Relaxed structures: Pna21 CdP2(010) on P212121 BaSiO3(001)

2 cells of CdP2(010) on 4 of BaSiO3(001), with [001] along [210]; the film is strained by +4.2% and −4.6% in the plane and +0.8% along its normal. The learned potential PET-MAD placed the film on the substrate, for up to three pairs of terminations. DFT then relaxed up to 6 Å on each side of the interface, with the rest of the substrate held and the rest of the film rigid, and the same atoms of each slab alone.

The interface (24 Ba, 28 Cd, 72 O, 56 P and 24 Si atoms), relaxed in r2SCAN+rVV10:
204
Lattice="9.1388 5.5765 0 -9.1388 5.5765 0 0 0 51.2" pbc="T T F"
O -1.097 2.272 6.583
O 3.473 2.272 6.583
O -1.097 7.848 6.583
O 3.473 7.848 6.583
Ba -3.311 3.793 6.874
Ba 1.258 3.793 6.874
Ba 5.828 3.793 6.874
Ba 1.258 9.37 6.874
O -5.672 5.154 7.37
O -1.102 5.154 7.37
O 3.467 5.154 7.37
O 8.037 5.154 7.37
Si -0.798 1.128 7.64
Si -5.368 6.704 7.64
Si -0.798 6.704 7.64
Si 3.771 6.704 7.64
O 0.84 1.173 8.02
O -3.729 6.75 8.02
O 0.84 6.75 8.02
O 5.41 6.75 8.02
O -1.443 1.515 9.149
O -6.013 7.092 9.149
O -1.443 7.092 9.149
O 3.126 7.092 9.149
Si 1.502 1.656 9.468
Si -3.067 7.233 9.468
Si 1.502 7.233 9.468
Si 6.072 7.233 9.468
O -3.364 3.227 9.657
O 1.205 3.227 9.657
O -3.364 8.803 9.657
O 1.205 8.804 9.657
Ba -5.594 4.535 10.323
Ba -1.025 4.535 10.323
Ba 3.545 4.535 10.323
Ba -1.025 10.111 10.323
O -7.98 6.241 10.673
O -3.41 6.241 10.673
O 1.159 6.241 10.673
O 5.729 6.241 10.673
O -1.158 3.43 12.707
O 3.412 3.43 12.707
O -1.158 9.006 12.707
O 3.412 9.006 12.707
Ba 1.054 1.756 13.03
Ba -3.515 7.333 13.03
Ba 1.054 7.333 13.03
Ba 5.624 7.333 13.03
O -5.74 6.024 13.618
O -1.171 6.024 13.618
O 3.398 6.024 13.618
O 7.968 6.024 13.618
Si -6.04 4.471 13.881
Si -1.471 4.471 13.881
Si 3.098 4.471 13.881
Si -1.471 10.048 13.881
O -3.093 4.358 14.25
O 1.476 4.358 14.25
O 6.045 4.358 14.25
O 1.476 9.934 14.25
O -5.378 4.007 15.339
O -0.809 4.007 15.339
O 3.761 4.007 15.339
O -0.809 9.584 15.339
Si -3.756 3.893 15.708
Si 0.814 3.893 15.708
Si 5.383 3.893 15.708
Si 0.814 9.47 15.708
O -3.456 2.341 15.971
O 1.114 2.341 15.971
O -3.456 7.917 15.971
O 1.114 7.917 15.971
Ba -1.231 1.032 16.559
Ba -5.8 6.609 16.559
Ba -1.231 6.609 16.559
Ba 3.339 6.609 16.559
O -8.012 4.935 16.882
O -3.443 4.935 16.882
O 1.127 4.935 16.882
O 5.696 4.935 16.882
O -1.058 2.207 18.854
O 3.355 7.7 18.888
O -5.565 7.633 19.027
O -1.221 7.607 18.967
Ba -3.244 3.855 19.242
Ba 1.231 9.376 19.223
Ba 1.297 3.847 19.289
Ba 5.762 3.8 19.257
O 8.012 5.177 19.744
O -5.672 5.017 19.894
O 3.51 5.152 19.904
Si -0.775 1.145 20.015
O -1.029 5.081 20.082
Si 3.768 6.725 20.087
Si -5.342 6.559 20.188
Si -0.798 6.666 20.189
O 5.398 6.961 20.326
O 0.856 1.218 20.361
O 0.821 6.9 20.46
O -3.74 6.542 20.661
O -1.441 1.615 21.463
O -6.053 6.952 21.64
O -1.456 7.201 21.628
O 3.129 7.219 21.552
Si 6.065 7.272 21.834
Si 1.459 1.624 21.87
Si -3.073 7.207 22.024
Si 1.495 7.254 21.955
O 1.235 3.188 22.092
O -3.324 3.254 22.164
O -3.514 8.734 22.181
O 1.212 8.803 22.266
Ba -1.175 10.089 22.566
Ba -5.553 4.374 22.656
O 5.696 6.105 22.827
Ba -0.895 4.451 22.87
O -8.199 6.093 22.903
Ba 3.515 4.647 23.021
O 1.197 6.095 22.998
O -3.24 6.275 23.335
Cd -7.907 5.747 25.028
Cd -3.102 7.746 25.022
P 2.352 2.318 25.537
P 6.879 4.555 25.545
P -0.285 10.108 26.585
P -4.982 7.404 26.678
P 0.572 2.612 26.821
P 5.205 5.198 26.773
Cd 0.102 7.87 27.679
Cd -4.641 5.181 27.775
P -0.088 0.7 27.902
P 4.485 3.482 28.021
P -2.196 4.538 28.072
P 2.497 7.227 28.119
Cd 6.551 6.412 28.669
Cd 1.982 3.613 28.775
P -1.576 6.492 29.004
P 2.971 9.215 29.048
P -2.668 3.172 29.711
P 1.903 5.934 29.773
Cd -7.858 5.343 29.919
Cd -3.245 8.145 29.964
P -4.695 3.37 30.628
P -0.146 6.173 30.613
P 6.738 4.827 30.848
P 2.162 2 30.853
Cd -0.995 3.908 31.535
Cd 3.574 6.696 31.535
P -4.956 7.377 31.738
P -0.387 10.165 31.738
P 0.759 2.384 32.466
P 5.329 5.172 32.466
Cd -4.713 5.027 32.632
Cd -0.144 7.816 32.632
P -0.078 0.492 33.286
P 4.491 3.28 33.286
P -2.36 4.675 33.609
P 2.21 7.464 33.609
Cd 2.145 3.641 34.269
Cd 6.714 6.429 34.269
P -6.098 3.777 34.436
P -1.528 6.566 34.436
P -2.672 3.202 35.163
P 1.898 5.99 35.163
Cd -7.856 5.306 35.361
Cd -3.286 8.094 35.361
P -4.704 3.396 36.033
P -0.134 6.184 36.033
P 2.15 2.002 36.309
P 6.72 4.79 36.309
Cd -0.995 3.908 36.979
Cd 3.574 6.696 36.979
P -4.956 7.377 37.182
P -0.387 10.165 37.182
P 0.759 2.384 37.911
P 5.329 5.172 37.911
Cd -4.713 5.027 38.077
Cd -0.144 7.816 38.077
P -0.078 0.492 38.73
P 4.491 3.28 38.73
P -2.356 4.703 39.013
P 2.213 7.492 39.013
Cd 2.158 3.601 39.74
Cd 6.727 6.389 39.74
P -6.092 3.792 39.874
P -1.522 6.58 39.874
P -2.719 3.205 40.548
P 1.851 5.994 40.548
Cd -7.907 5.239 40.849
Cd -3.337 8.027 40.849
P -4.695 3.586 41.522
P -0.125 6.374 41.522
P 2.26 1.921 41.731
P 6.829 4.709 41.731
Cd -0.77 3.965 41.992
Cd 3.8 6.754 41.992
P -4.879 7.171 42.718
P -0.31 9.959 42.718
P 0.686 2.311 43.213
P 5.256 5.099 43.213
P 0.259 0.323 44.185
P 4.828 3.111 44.185
Cd 2.424 3.39 44.627
Cd 6.994 6.178 44.627

The strained slab of Pna21 CdP2(010) alone (28 Cd and 56 P atoms), relaxed in r2SCAN+rVV10:
84
Lattice="9.1388 5.5765 0 -9.1388 5.5765 0 0 0 33.6" pbc="T T F"
Cd -7.798 5.619 7.085
Cd -3.228 8.408 7.085
P 2.194 2.34 7.332
P 6.763 5.128 7.332
P -5.055 7.394 8.416
P -0.486 10.182 8.417
P 0.547 2.574 8.779
P 5.117 5.363 8.779
Cd -4.597 5.194 9.609
Cd -0.028 7.982 9.61
P -0.096 0.652 9.836
P 4.474 3.44 9.835
P -2.181 4.56 10.005
P 2.388 7.348 10.005
Cd 1.989 3.635 10.666
Cd 6.558 6.423 10.667
P -1.595 6.505 10.964
P 2.975 9.294 10.963
P -2.679 3.195 11.639
P 1.89 5.982 11.639
Cd -7.869 5.355 11.866
Cd -3.299 8.143 11.866
P -4.706 3.382 12.541
P -0.137 6.17 12.541
P 2.138 2.026 12.768
P 6.708 4.814 12.768
Cd -1.023 3.912 13.451
Cd 3.547 6.7 13.451
P -4.983 7.381 13.655
P -0.414 10.17 13.655
P 0.732 2.388 14.383
P 5.301 5.177 14.383
Cd -4.741 5.032 14.549
Cd -0.171 7.82 14.549
P -0.105 0.496 15.203
P 4.464 3.284 15.203
P -2.387 4.679 15.526
P 2.182 7.468 15.526
Cd 2.118 3.645 16.186
Cd 6.687 6.434 16.186
P -6.125 3.782 16.353
P -1.555 6.57 16.353
P -2.699 3.206 17.08
P 1.87 5.994 17.08
Cd -7.883 5.31 17.278
Cd -3.314 8.098 17.278
P -4.731 3.4 17.95
P -0.162 6.188 17.95
P 2.123 2.006 18.226
P 6.692 4.794 18.226
Cd -1.023 3.912 18.896
Cd 3.547 6.7 18.896
P -4.983 7.381 19.099
P -0.414 10.17 19.099
P 0.732 2.388 19.828
P 5.301 5.177 19.828
Cd -4.741 5.032 19.994
Cd -0.171 7.82 19.994
P -0.105 0.496 20.647
P 4.464 3.284 20.647
P -2.383 4.707 20.93
P 2.186 7.496 20.93
Cd 2.131 3.605 21.657
Cd 6.7 6.393 21.657
P -6.119 3.796 21.791
P -1.55 6.584 21.791
P -2.746 3.209 22.465
P 1.823 5.998 22.465
Cd -7.934 5.243 22.766
Cd -3.365 8.032 22.766
P -4.722 3.59 23.439
P -0.153 6.378 23.439
P 2.232 1.925 23.648
P 6.802 4.713 23.648
Cd -0.797 3.97 23.908
Cd 3.773 6.758 23.908
P -4.906 7.175 24.634
P -0.337 9.963 24.634
P 0.659 2.315 25.13
P 5.229 5.103 25.13
P 0.231 0.327 26.102
P 4.801 3.115 26.102
Cd 2.397 3.394 26.543
Cd 6.966 6.183 26.543
